Relaxed surfaces of GaN (Fm-3m)

Miller indices refer to the conventional cell with roughly a = 4.3 Å. A slab's termination, or an adsorbate's site, needn't be the most stable one. Unless it was free, the lattice is the bulk crystal's, which may come from another functional.

A (331) slab (30 Ga and 30 N atoms), relaxed in r2SCAN with the first 26 atoms held:
60
Lattice="2.9818 0 0 0 12.9973 0 0 0 28.4513" pbc="T T F"
N 1.491 1.026 11.323
N 0 7.525 11.323
Ga 0 5.473 11.807
Ga 1.491 11.971 11.807
N 0 3.42 12.291
N 1.491 9.919 12.291
Ga 0 1.368 12.775
Ga 1.491 7.867 12.775
N 1.491 5.815 13.258
N 0 12.313 13.258
Ga 1.491 3.762 13.742
Ga 0 10.261 13.742
N 1.491 1.71 14.226
N 0 8.209 14.226
Ga 0 6.157 14.709
Ga 1.491 12.655 14.709
N 0 4.104 15.193
N 1.491 10.603 15.193
Ga 0 2.052 15.677
Ga 1.491 8.551 15.677
N 0 0 16.16
N 1.491 6.499 16.16
Ga 1.491 4.446 16.644
Ga 0 10.945 16.644
N 1.491 2.394 17.128
N 0 8.893 17.128
Ga 2.468 12.756 6.818
N 0.979 0.774 6.969
N 1.042 4.236 7.135
Ga 2.529 5.198 7.479
N 2.411 10.971 7.501
Ga 1.065 2.493 7.857
Ga 2.493 8.846 8.12
N 2.511 6.924 8.312
Ga 0.933 11.131 8.721
N 2.574 2.331 9.132
N 1.014 9.268 9.263
Ga 1.016 6.762 9.634
Ga 2.955 0.727 10.071
N 0.127 11.811 10.322
N 1.455 5.13 10.515
Ga 1.723 3.257 10.732
Ga 0.037 9.411 10.951
Ga 0.038 7.007 17.501
Ga 1.723 0.163 17.719
N 1.455 11.288 17.936
N 0.127 4.607 18.129
Ga 2.956 2.693 18.38
Ga 1.015 9.656 18.817
N 1.013 7.151 19.189
N 2.573 1.09 19.319
Ga 0.931 5.288 19.731
N 2.51 9.494 20.14
Ga 2.492 7.572 20.332
Ga 1.064 0.928 20.595
N 2.409 5.448 20.951
Ga 2.528 11.221 20.973
N 1.041 12.182 21.317
N 0.978 2.648 21.481
Ga 2.467 3.663 21.633
